Relaxed crystal structures

PbS2 (R-3m), relaxed in r2SCAN+rVV10:
{"group": "R-3m", "cell": {"a": 3.819, "c": 17.705}, "sites": [["Pb", "3a", 0, 0, 0], ["S", "6c", 0, 0, 0.2473]]}

SnS2 (P-3m1), relaxed in optB88-vdW:
{"group": "P-3m1", "cell": {"a": 3.71, "c": 5.908}, "sites": [["Sn", "1a", 0, 0, 0], ["S", "2d", "1/3", "2/3", 0.2511]]}
